Relaxed structures: Fm-3m Ag(111) on F-43m HoNiSb(110)

15 cells of Ag(111) on 4 of HoNiSb(110), with [10-1] along [1-10]; the film is strained by +2.4% and +0.4% in the plane and −0.9% along its normal. The learned potential PET-MAD placed the film on the substrate, for up to three pairs of terminations. DFT then relaxed up to 6 Å on each side of the interface, with the rest of the substrate held and the rest of the film rigid, and the same atoms of each slab alone.

The interface (Ag75Ho40Ni40Sb40), relaxed in r2SCAN+rVV10:
195
Lattice="-8.8712 0 0 -4.4356 -12.5458 0 0 0 46.08" pbc="T T F"
Sb -11.089 -12.483 7.054
Sb -6.654 -12.483 7.054
Ho -11.092 -9.359 7.111
Ho -6.656 -9.359 7.111
Sb -6.654 -6.21 7.054
Sb -2.218 -6.21 7.054
Ho -6.656 -3.086 7.111
Ho -2.221 -3.086 7.111
Ni -8.875 -11.045 7.306
Ni -4.439 -11.045 7.306
Ni -8.875 -4.772 7.306
Ni -4.439 -4.772 7.306
Sb -8.873 -9.397 9.35
Sb -4.438 -9.397 9.35
Ni -11.089 -7.866 9.368
Ni -6.654 -7.866 9.368
Ho -8.871 -6.274 9.374
Ho -4.435 -6.274 9.374
Sb -8.873 -3.124 9.35
Sb -4.438 -3.124 9.35
Ni -6.654 -1.593 9.368
Ni -2.218 -1.593 9.368
Ho -4.435 -0.001 9.374
Ho 0 -0.001 9.374
Ni -8.871 -10.978 11.609
Ni -4.436 -10.978 11.609
Ho -11.089 -9.409 11.609
Ho -6.653 -9.409 11.609
Sb -6.653 -6.273 11.609
Sb -2.218 -6.273 11.609
Ni -8.871 -4.705 11.609
Ni -4.436 -4.705 11.609
Ho -6.653 -3.136 11.609
Ho -2.218 -3.136 11.609
Sb -6.653 0 11.609
Sb -2.218 0 11.609
Sb -8.871 -9.409 13.827
Sb -4.436 -9.409 13.827
Ni -11.089 -7.841 13.827
Ni -6.653 -7.841 13.827
Ho -8.871 -6.273 13.827
Ho -4.436 -6.273 13.827
Sb -8.871 -3.136 13.827
Sb -4.436 -3.136 13.827
Ni -6.653 -1.568 13.827
Ni -2.218 -1.568 13.827
Ho -4.436 0 13.827
Ho 0 0 13.827
Ni -8.871 -10.978 16.044
Ni -4.436 -10.978 16.044
Ho -11.089 -9.409 16.044
Ho -6.653 -9.409 16.044
Sb -6.653 -6.273 16.044
Sb -2.218 -6.273 16.044
Ni -8.871 -4.705 16.044
Ni -4.436 -4.705 16.044
Ho -6.653 -3.136 16.044
Ho -2.218 -3.136 16.044
Sb -6.653 0 16.044
Sb -2.218 0 16.044
Sb -8.871 -9.409 18.262
Sb -4.436 -9.409 18.262
Ni -11.089 -7.841 18.262
Ni -6.653 -7.841 18.262
Ho -8.871 -6.273 18.262
Ho -4.436 -6.273 18.262
Sb -8.871 -3.136 18.262
Sb -4.436 -3.136 18.262
Ni -6.653 -1.568 18.262
Ni -2.218 -1.568 18.262
Ho -4.436 0 18.262
Ho 0 0 18.262
Ni -8.871 -10.978 20.48
Ni -4.436 -10.978 20.48
Ho -11.089 -9.409 20.48
Ho -6.653 -9.409 20.48
Sb -6.653 -6.273 20.48
Sb -2.218 -6.273 20.48
Ni -8.871 -4.705 20.48
Ni -4.436 -4.705 20.48
Ho -6.653 -3.136 20.48
Ho -2.218 -3.136 20.48
Sb -6.653 0 20.48
Sb -2.218 0 20.48
Sb -8.881 -9.413 22.699
Sb -4.427 -9.413 22.7
Ni -11.09 -7.847 22.712
Ni -6.655 -7.839 22.687
Ho -8.872 -6.285 22.704
Ho -4.437 -6.284 22.702
Sb -8.868 -3.142 22.686
Sb -4.44 -3.141 22.687
Ni -6.654 -1.565 22.698
Ni -2.219 -1.562 22.684
Ho -8.864 -0.007 22.702
Ho -4.444 -0.007 22.704
Ni -8.872 -11.003 24.902
Ni -4.436 -11.002 24.895
Ho -6.658 -9.403 24.897
Sb -6.656 -6.255 24.93
Sb -2.223 -6.28 24.947
Ni -8.869 -4.735 24.904
Ni -4.439 -4.728 24.897
Ho -2.215 -3.154 24.876
Ho -6.658 -3.124 24.911
Sb -2.219 -0.004 24.907
Sb -11.092 -12.535 24.964
Ho -11.088 -9.399 24.961
Ni -6.651 -7.828 27.001
Sb -8.855 -3.069 27.048
Sb -4.454 -3.054 27.031
Ni -2.211 -1.63 27.018
Ho -8.829 -12.513 27.146
Ho -4.485 -12.504 27.141
Sb -8.827 -9.373 27.132
Sb -4.486 -9.374 27.109
Ni -11.111 -7.833 27.199
Ho -8.901 -6.249 27.167
Ho -4.419 -6.227 27.166
Ni -6.668 -1.56 27.182
Ag -6.815 -3.397 29.344
Ag -11.265 -10.972 29.522
Ag -2.342 -5.936 29.509
Ag -2.361 -0.777 29.545
Ag -8.311 -10.864 29.621
Ag -5.318 -10.862 29.593
Ag -9.806 -8.352 29.617
Ag -6.835 -8.319 29.586
Ag -3.83 -8.326 29.635
Ag -9.834 -3.412 29.603
Ag -3.856 -3.47 29.651
Ag -8.24 -0.929 29.741
Ag -5.403 -0.903 29.689
Ag -5.442 -5.878 29.802
Ag -8.259 -5.825 29.875
Ag -9.801 -10.113 31.941
Ag -6.819 -10.106 31.94
Ag -3.851 -10.111 31.939
Ag -2.4 -2.553 31.926
Ag -3.871 -0.065 31.947
Ag -11.259 -7.606 31.968
Ag -8.314 -7.639 32.007
Ag -5.34 -7.638 31.999
Ag -9.838 -5.066 31.997
Ag -3.845 -5.096 31.977
Ag -8.303 -2.611 31.968
Ag -5.358 -2.593 31.954
Ag -6.823 -0.053 32.009
Ag -0.906 -0.059 31.958
Ag -6.812 -5.031 32.062
Ag -12.745 -11.811 34.302
Ag -9.788 -11.811 34.302
Ag -6.831 -11.811 34.302
Ag -11.267 -9.302 34.302
Ag -8.31 -9.302 34.302
Ag -5.353 -9.302 34.302
Ag -9.788 -6.793 34.302
Ag -6.831 -6.793 34.302
Ag -3.874 -6.793 34.302
Ag -8.31 -4.284 34.302
Ag -5.353 -4.284 34.302
Ag -2.396 -4.284 34.302
Ag -6.831 -1.775 34.302
Ag -3.874 -1.775 34.302
Ag -0.917 -1.775 34.302
Ag -11.267 -10.986 36.627
Ag -8.309 -10.986 36.627
Ag -5.352 -10.986 36.627
Ag -9.788 -8.477 36.627
Ag -6.831 -8.477 36.627
Ag -3.874 -8.477 36.627
Ag -8.309 -5.968 36.627
Ag -5.352 -5.968 36.627
Ag -2.395 -5.968 36.627
Ag -9.788 -3.459 36.627
Ag -6.831 -3.459 36.627
Ag -3.874 -3.459 36.627
Ag -8.309 -0.95 36.627
Ag -5.352 -0.95 36.627
Ag -2.395 -0.95 36.627
Ag -9.789 -10.154 38.959
Ag -6.832 -10.154 38.959
Ag -3.875 -10.154 38.959
Ag -11.268 -7.645 38.959
Ag -8.311 -7.645 38.959
Ag -5.354 -7.645 38.959
Ag -9.789 -5.136 38.959
Ag -6.832 -5.136 38.959
Ag -3.875 -5.136 38.959
Ag -8.311 -2.627 38.959
Ag -5.354 -2.627 38.959
Ag -2.397 -2.627 38.959
Ag -6.832 -0.117 38.959
Ag -3.875 -0.117 38.959
Ag -0.918 -0.117 38.959

The strained slab of Fm-3m Ag(111) alone (Ag75), relaxed in r2SCAN+rVV10:
75
Lattice="-8.8712 0 0 -4.4356 -12.5458 0 0 0 22.4" pbc="T T F"
Ag -8.312 -10.927 6.548
Ag -5.357 -10.928 6.549
Ag -6.833 -8.418 6.549
Ag -3.877 -8.417 6.55
Ag -3.877 -3.399 6.549
Ag -8.314 -0.888 6.549
Ag -5.355 -0.889 6.549
Ag -2.4 -0.889 6.549
Ag -11.268 -10.925 6.55
Ag -9.79 -8.418 6.551
Ag -8.311 -5.909 6.551
Ag -5.353 -5.908 6.551
Ag -2.396 -5.907 6.55
Ag -9.788 -3.397 6.55
Ag -6.834 -3.397 6.551
Ag -9.79 -10.111 8.879
Ag -6.833 -10.105 8.876
Ag -3.876 -10.114 8.878
Ag -11.271 -7.602 8.879
Ag -8.313 -7.6 8.879
Ag -5.357 -7.606 8.88
Ag -9.791 -5.092 8.878
Ag -6.831 -5.094 8.878
Ag -3.875 -5.093 8.88
Ag -8.312 -2.583 8.88
Ag -5.352 -2.581 8.878
Ag -2.398 -2.582 8.879
Ag -6.833 -0.075 8.877
Ag -3.873 -0.07 8.878
Ag -0.918 -0.073 8.878
Ag -12.748 -11.812 11.195
Ag -9.791 -11.812 11.195
Ag -6.833 -11.812 11.195
Ag -11.269 -9.303 11.195
Ag -8.312 -9.303 11.195
Ag -5.355 -9.303 11.195
Ag -9.791 -6.793 11.195
Ag -6.833 -6.793 11.195
Ag -3.877 -6.793 11.195
Ag -8.312 -4.284 11.195
Ag -5.355 -4.284 11.195
Ag -2.398 -4.284 11.195
Ag -6.833 -1.775 11.195
Ag -3.877 -1.775 11.195
Ag -0.919 -1.775 11.195
Ag -11.269 -10.987 13.52
Ag -8.312 -10.987 13.52
Ag -5.355 -10.987 13.52
Ag -9.79 -8.478 13.52
Ag -6.833 -8.478 13.52
Ag -3.876 -8.478 13.52
Ag -8.312 -5.969 13.52
Ag -5.355 -5.969 13.52
Ag -2.397 -5.969 13.52
Ag -9.79 -3.459 13.52
Ag -6.833 -3.459 13.52
Ag -3.876 -3.459 13.52
Ag -8.312 -0.95 13.52
Ag -5.355 -0.95 13.52
Ag -2.397 -0.95 13.52
Ag -9.791 -10.155 15.852
Ag -6.834 -10.155 15.852
Ag -3.877 -10.155 15.852
Ag -11.27 -7.645 15.852
Ag -8.313 -7.645 15.852
Ag -5.356 -7.645 15.852
Ag -9.791 -5.136 15.852
Ag -6.834 -5.136 15.852
Ag -3.877 -5.136 15.852
Ag -8.313 -2.627 15.852
Ag -5.356 -2.627 15.852
Ag -2.399 -2.627 15.852
Ag -6.834 -0.118 15.852
Ag -3.877 -0.118 15.852
Ag -0.92 -0.118 15.852
